Relaxed crystal structures

InGaAl2Sb4 (I-42m), relaxed in HSE06+D3:
{"group": "I-42m", "cell": {"a": 6.172, "c": 12.258}, "sites": [["In", "2a", 0, 0, 0], ["Ga", "2b", 0, 0, 0.5], ["Al", "4d", 0, 0.5, 0.25], ["Sb", "8i", 0.2388, 0.2388, 0.3709]]}

InAl3Sb4 (I-42m), relaxed in HSE06+D3:
{"group": "I-42m", "cell": {"a": 6.172, "c": 12.31}, "sites": [["In", "2a", 0, 0, 0], ["Al", "2b", 0, 0, 0.5], ["Al", "4d", 0, 0.5, 0.25], ["Sb", "8i", 0.2395, 0.2395, 0.3707]]}

InGa3As4 (I-42m), relaxed in HSE06+D3:
{"group": "I-42m", "cell": {"a": 5.713, "c": 11.412}, "sites": [["In", "2a", 0, 0, 0], ["Ga", "2b", 0, 0, 0.5], ["Ga", "4d", 0, 0.5, 0.25], ["As", "8i", 0.2378, 0.2378, 0.3702]]}

Cu2InAlTe4 (I-42m), relaxed in HSE06+D3:
{"group": "I-42m", "cell": {"a": 6.033, "c": 12.115}, "sites": [["In", "2a", 0, 0, 0], ["Al", "2b", 0, 0, 0.5], ["Cu", "4d", 0, 0.5, 0.25], ["Te", "8i", 0.2373, 0.2373, 0.3655]]}

CuBe2InTe4 (I-42m), relaxed in HSE06+D3:
{"group": "I-42m", "cell": {"a": 5.807, "c": 11.854}, "sites": [["In", "2a", 0, 0, 0], ["Cu", "2b", 0, 0, 0.5], ["Be", "4d", 0, 0.5, 0.25], ["Te", "8i", 0.2345, 0.2345, 0.3605]]}

InAl3Sb4 (P-43m), relaxed in HSE06+D3:
{"group": "P-43m", "cell": {"a": 6.169}, "sites": [["In", "1a", 0, 0, 0], ["Al", "3c", 0, 0.5, 0.5], ["Sb", "4e", 0.2584, 0.2584, 0.2584]]}
